Relaxed surfaces of Sn2SbHgAs (Imma)

Miller indices refer to the conventional cell with roughly a = 4.5 Å, b = 4.5 Å, c = 31.5 Å. A slab's termination, or an adsorbate's site, needn't be the most stable one. Unless it was free, the lattice is the bulk crystal's, which may come from another functional.

A (001) slab (4 As, 4 Hg, 4 Sb and 8 Sn atoms), relaxed in r2SCAN+rVV10 with the first 10 atoms held:
20
Lattice="6.3324 0 0 0.012 6.3324 0 0 0 30.2855" pbc="T T F"
Sn 3.962 2.375 11.737
Sn 0.802 5.541 11.737
As 5.542 0.792 13.228
As 2.382 3.958 13.228
Hg 0.796 2.375 14.645
Hg 3.968 5.541 14.645
Sb 2.376 0.792 16.324
Sb 5.548 3.958 16.324
Sn 3.962 2.375 18.039
Sn 0.802 5.541 18.039
Hg 5.542 0.792 8.241
As 0.982 2.56 8.472
As 3.782 5.356 8.472
Sn 2.376 0.792 10.037
Sn 5.548 3.958 10.037
Sn 5.542 0.792 19.755
Sn 2.382 3.958 19.755
Sb 1.107 2.064 21.518
Sb 3.657 5.852 21.518
Hg 5.548 3.958 21.805

A (001) slab (2 As, 2 Hg, 2 Sb and 4 Sn atoms), relaxed in r2SCAN+rVV10 with the first 4 atoms held:
10
Lattice="4.4734 0 0 0 4.4819 0 0 0 28.6061" pbc="T T F"
Sn 3.355 0 11.737
As 1.118 0 13.228
Hg 1.118 2.241 14.645
Sb 3.355 2.241 16.324
Hg 1.118 0 7.186
As 1.118 2.241 8.494
Sn 3.355 2.241 10.022
Sn 3.355 0 18.051
Sn 1.118 0 19.796
Sb 1.118 2.241 21.501
